Relaxed surfaces of IrBi17Mg18Na17Ca (P4mm)

Miller indices refer to the conventional cell with roughly a = 13.9 Å, c = 7.7 Å. A slab's termination, or an adsorbate's site, needn't be the most stable one. Unless it was free, the lattice is the bulk crystal's, which may come from another functional.

A (001) slab (17 Bi, 1 Ca, 1 Ir, 18 Mg and 17 Na atoms), relaxed in RPBE with the first 18 atoms held:
54
Lattice="14.3055 0 0 0 14.3055 0 0 0 20.6505" pbc="T T F"
Mg 7.153 0 10.334
Mg 7.153 4.765 10.343
Mg 0 7.153 10.334
Mg 4.765 7.153 10.343
Mg 9.541 7.153 10.343
Mg 7.153 9.541 10.343
Mg 4.751 2.353 10.351
Mg 9.555 2.353 10.351
Mg 2.353 4.751 10.351
Mg 11.953 4.751 10.351
Mg 2.353 9.555 10.351
Mg 11.953 9.555 10.351
Mg 4.751 11.953 10.351
Mg 9.555 11.953 10.351
Mg 2.188 0 10.527
Mg 12.117 0 10.527
Mg 0 2.188 10.527
Mg 0 12.117 10.527
Na 4.769 4.769 7.729
Na 9.536 4.769 7.729
Na 4.769 9.536 7.729
Na 9.536 9.536 7.729
Na 4.714 0 7.755
Na 9.591 0 7.755
Na 0 4.714 7.755
Na 0 9.591 7.755
Ca 0 0 7.971
Bi 2.35 2.35 8.443
Bi 11.956 2.35 8.443
Bi 7.153 2.372 8.44
Bi 2.372 7.153 8.44
Bi 7.153 7.153 8.423
Bi 11.934 7.153 8.44
Bi 7.153 11.934 8.44
Bi 2.35 11.956 8.443
Bi 11.956 11.956 8.443
Ir 0 0 11.912
Bi 4.75 4.75 12.235
Bi 9.555 4.75 12.235
Bi 4.75 9.555 12.235
Bi 9.555 9.555 12.235
Bi 4.752 0 12.298
Bi 9.553 0 12.298
Bi 0 4.752 12.298
Bi 0 9.553 12.298
Na 7.153 7.153 12.932
Na 2.3 2.3 13.001
Na 12.005 2.3 13.001
Na 7.153 2.406 12.98
Na 2.406 7.153 12.98
Na 11.899 7.153 12.98
Na 7.153 11.899 12.98
Na 2.3 12.005 13.001
Na 12.005 12.005 13.001

A (001) slab with C added as an adsorbate (17 Bi, 1 C, 1 Ca, 1 Ir, 18 Mg and 17 Na atoms), relaxed in RPBE with the first 32 atoms held:
55
Lattice="14.3055 0 0 0 14.3055 0 0 0 20.6505" pbc="T T F"
Na 4.714 0 6.505
Na 9.591 0 6.505
Na 0 4.714 6.505
Na 4.769 4.769 6.479
Na 9.536 4.769 6.479
Na 4.769 9.536 6.479
Na 9.536 9.536 6.479
Na 0 9.591 6.505
Ca 0 0 6.721
Bi 2.35 2.35 7.193
Bi 11.956 2.35 7.193
Bi 7.153 2.372 7.19
Bi 2.372 7.153 7.19
Bi 7.153 7.153 7.173
Bi 11.934 7.153 7.19
Bi 7.153 11.934 7.19
Bi 2.35 11.956 7.193
Bi 11.956 11.956 7.193
Mg 7.153 0 9.084
Mg 4.751 2.353 9.101
Mg 9.555 2.353 9.101
Mg 2.353 4.751 9.101
Mg 7.153 4.765 9.093
Mg 11.953 4.751 9.101
Mg 0 7.153 9.084
Mg 4.765 7.153 9.093
Mg 9.541 7.153 9.093
Mg 7.153 9.541 9.093
Mg 2.353 9.555 9.101
Mg 11.953 9.555 9.101
Mg 4.751 11.953 9.101
Mg 9.555 11.953 9.101
Mg 2.397 0.005 9.242
Mg 11.909 0.005 9.242
Mg 0 2.372 9.229
Mg 0 11.884 9.257
Ir 0 14.281 10.505
Bi 4.808 -0.001 11.041
Bi 9.497 -0.001 11.041
Bi 4.739 4.738 10.97
Bi 9.567 4.738 10.97
Bi 0 4.786 11.032
Bi 0 9.473 11.048
Bi 4.735 9.57 10.968
Bi 9.57 9.57 10.968
Na 7.153 7.158 11.645
Na 7.153 2.438 11.701
Na 2.441 7.146 11.702
Na 11.864 7.146 11.702
Na 7.153 11.863 11.705
Na 2.026 2.031 11.885
Na 12.28 2.031 11.885
Na 2.033 12.276 11.876
Na 12.272 12.276 11.876
C 0 0.032 12.251

A (001) slab (17 Bi, 1 Ca, 1 Ir, 18 Mg and 17 Na atoms), relaxed in RPBE with the first 32 atoms held:
54
Lattice="14.3055 0 0 0 14.3055 0 0 0 20.6505" pbc="T T F"
Na 4.714 0 6.505
Na 9.591 0 6.505
Na 0 4.714 6.505
Na 4.769 4.769 6.479
Na 9.536 4.769 6.479
Na 4.769 9.536 6.479
Na 9.536 9.536 6.479
Na 0 9.591 6.505
Ca 0 0 6.721
Bi 2.35 2.35 7.193
Bi 11.956 2.35 7.193
Bi 7.153 2.372 7.19
Bi 2.372 7.153 7.19
Bi 7.153 7.153 7.173
Bi 11.934 7.153 7.19
Bi 7.153 11.934 7.19
Bi 2.35 11.956 7.193
Bi 11.956 11.956 7.193
Mg 7.153 0 9.084
Mg 4.751 2.353 9.101
Mg 9.555 2.353 9.101
Mg 2.353 4.751 9.101
Mg 7.153 4.765 9.093
Mg 11.953 4.751 9.101
Mg 0 7.153 9.084
Mg 4.765 7.153 9.093
Mg 9.541 7.153 9.093
Mg 7.153 9.541 9.093
Mg 2.353 9.555 9.101
Mg 11.953 9.555 9.101
Mg 4.751 11.953 9.101
Mg 9.555 11.953 9.101
Mg 2.279 0 9.229
Mg 12.026 0 9.229
Mg 0 2.28 9.229
Mg 0 12.027 9.229
Ir 0 0.001 10.51
Bi 4.763 0 11.044
Bi 9.542 0 11.044
Bi 4.747 4.747 10.981
Bi 9.558 4.747 10.981
Bi 0 4.764 11.044
Bi 0 9.543 11.044
Bi 4.747 9.558 10.982
Bi 9.558 9.558 10.982
Na 2.28 2.281 11.699
Na 12.025 2.281 11.699
Na 7.153 2.401 11.709
Na 2.401 7.153 11.709
Na 7.153 7.153 11.667
Na 11.905 7.153 11.709
Na 7.153 11.905 11.709
Na 2.28 12.027 11.701
Na 12.026 12.027 11.701
